Relaxed surfaces of FeCuAl2 (Fm-3m)

Miller indices refer to the conventional cell with roughly a = 5.8 Å. A slab's termination, or an adsorbate's site, needn't be the most stable one. Unless it was free, the lattice is the bulk crystal's, which may come from another functional.

A (110) slab (12 Al, 6 Cu and 6 Fe atoms), relaxed in r2SCAN:
24
Lattice="4.1518 0 0 0 5.8375 0 0 0 24.5194" pbc="T T F"
Al 2.076 1.506 7.033
Al 2.076 4.331 7.033
Fe 0 0 7.062
Cu 0 2.919 7.079
Al 0 1.487 9.126
Al 0 4.351 9.126
Cu 2.076 0 9.15
Fe 2.076 2.919 9.187
Fe 0 0 11.21
Al 2.076 1.461 11.228
Cu 0 2.919 11.223
Al 2.076 4.377 11.228
Cu 2.076 0 13.297
Al 0 1.458 13.291
Fe 2.076 2.919 13.309
Al 0 4.38 13.291
Fe 0 0 15.332
Al 2.076 1.432 15.394
Cu 0 2.919 15.369
Al 2.076 4.406 15.394
Cu 2.076 0 17.44
Al 0 1.412 17.486
Fe 2.076 2.919 17.457
Al 0 4.425 17.486

A (111) slab (16 Al, 8 Cu and 8 Fe atoms), relaxed in r2SCAN:
32
Lattice="4.1518 0 0 0 7.1633 0 0 0 27.6733" pbc="T T F"
Cu 2.076 3.483 7.38
Al 0 4.793 7.809
Al 2.076 1.043 7.857
Fe 0 2.39 8.672
Fe 2.076 5.866 8.749
Al 0 7.129 9.431
Al 2.076 3.519 9.743
Cu 2.076 1.114 10.437
Cu 0 4.756 10.421
Al 0 2.341 11.297
Al 2.076 5.913 11.295
Fe 0 7.114 12.122
Fe 2.076 3.519 12.201
Al 2.076 1.126 12.992
Al 0 4.728 12.958
Cu 0 2.332 13.834
Cu 2.076 5.896 13.838
Al 2.076 3.499 14.713
Al 0 7.102 14.68
Fe 2.076 1.114 15.55
Fe 0 4.708 15.47
Al 0 2.314 16.377
Al 2.076 5.887 16.374
Cu 0 7.113 17.235
Cu 2.076 3.472 17.251
Al 0 4.709 17.929
Al 2.076 1.099 18.241
Fe 0 2.362 18.923
Fe 2.076 5.837 19
Al 0 0.021 19.814
Al 2.076 3.434 19.863
Cu 0 4.745 20.292

A (331) slab (32 Al, 16 Cu and 16 Fe atoms), relaxed in r2SCAN:
64
Lattice="4.1518 0 0 0 17.9979 0 0 0 25.5861" pbc="T T F"
Al 2.076 14.613 7.151
Fe 0 16.174 7.437
Al 2.076 17.581 7.744
Cu 0 0.939 8.1
Cu 2.076 10.073 8.322
Al 0 11.399 8.258
Al 2.076 2.309 8.376
Fe 0 3.741 8.741
Fe 2.076 12.71 8.775
Al 0 14.133 8.964
Al 2.076 5.198 9.058
Cu 0 6.521 9.428
Cu 2.076 15.625 9.476
Al 2.076 7.936 9.636
Al 0 17.055 9.771
Fe 0 9.414 9.927
Fe 2.076 0.444 10.167
Al 0 1.858 10.408
Al 2.076 10.877 10.542
Cu 0 12.277 10.726
Cu 2.076 3.286 10.788
Al 0 4.73 11.144
Al 2.076 13.7 11.088
Fe 0 15.128 11.433
Fe 2.076 6.144 11.478
Al 0 7.548 11.716
Al 2.076 16.544 11.806
Cu 2.076 8.919 12.087
Cu 0 17.984 12.132
Al 0 10.381 12.448
Al 2.076 1.395 12.49
Fe 0 2.796 12.77
Fe 2.076 11.817 12.816
Al 2.076 4.232 13.138
Al 0 13.217 13.096
Cu 0 5.693 13.499
Cu 2.076 14.627 13.454
Al 0 16.066 13.78
Al 2.076 7.065 13.87
Fe 0 8.469 14.108
Fe 2.076 17.483 14.154
Al 2.076 9.883 14.442
Al 0 0.912 14.498
Cu 0 11.326 14.798
Cu 2.076 2.336 14.86
Al 0 3.736 15.044
Al 2.076 12.755 15.178
Fe 0 14.168 15.419
Fe 2.076 5.199 15.659
Al 2.076 15.556 15.815
Al 0 6.676 15.95
Cu 0 16.986 16.11
Cu 2.076 8.091 16.158
Al 0 9.415 16.528
Al 2.076 0.48 16.622
Fe 0 1.903 16.811
Fe 2.076 10.871 16.844
Al 0 12.303 17.21
Al 2.076 3.214 17.328
Cu 0 4.539 17.264
Cu 2.076 13.674 17.486
Al 0 15.029 17.842
Fe 2.076 16.436 18.149
Al 0 0 18.435

A (210) slab (32 Al, 16 Cu and 16 Fe atoms), relaxed in r2SCAN:
64
Lattice="5.8715 0 0 0 13.0683 0 0 0 24.631" pbc="T T F"
Al 1.429 11.024 7.163
Al 4.443 11.024 7.163
Fe 0 9.109 7.716
Cu 2.936 9.129 7.739
Fe 2.936 2.858 7.824
Cu 0 2.642 7.885
Al 1.488 0.703 8.286
Al 4.383 0.703 8.286
Al 1.497 7.167 8.296
Al 4.375 7.167 8.296
Fe 0 5.169 8.829
Fe 2.936 11.826 8.933
Cu 2.936 5.197 8.995
Cu 0 11.803 9.098
Al 1.48 9.792 9.68
Al 4.392 9.792 9.68
Al 1.453 3.273 9.761
Al 4.418 3.273 9.761
Cu 0 7.816 10.314
Fe 0 1.272 10.378
Cu 2.936 1.286 10.364
Fe 2.936 7.809 10.353
Al 1.459 5.842 10.948
Al 4.412 5.842 10.948
Al 1.489 12.399 10.996
Al 4.382 12.399 10.996
Cu 0 3.909 11.729
Fe 2.936 3.905 11.705
Fe 0 10.447 11.659
Cu 2.936 10.43 11.656
Al 1.483 1.931 12.336
Al 4.389 1.931 12.336
Al 1.453 8.469 12.295
Al 4.418 8.469 12.295
Fe 0 6.495 12.926
Cu 2.936 6.491 12.902
Cu 0 13.038 12.975
Fe 2.936 13.021 12.972
Al 1.446 11.069 13.635
Al 4.425 11.069 13.635
Al 1.476 4.558 13.683
Al 4.395 4.558 13.683
Fe 0 2.591 14.278
Cu 2.936 2.584 14.317
Cu 0 9.114 14.267
Fe 2.936 9.127 14.253
Al 1.483 7.127 14.87
Al 4.389 7.127 14.87
Al 1.456 0.607 14.951
Al 4.416 0.607 14.951
Cu 2.936 11.665 15.533
Cu 0 5.203 15.636
Fe 0 11.642 15.698
Fe 2.936 5.231 15.802
Al 1.439 3.233 16.335
Al 4.433 3.233 16.335
Al 1.447 9.697 16.345
Al 4.424 9.697 16.345
Cu 2.936 7.758 16.746
Fe 0 7.542 16.806
Cu 0 1.27 16.892
Fe 2.936 1.291 16.915
Al 1.507 12.444 17.468
Al 4.364 12.444 17.468
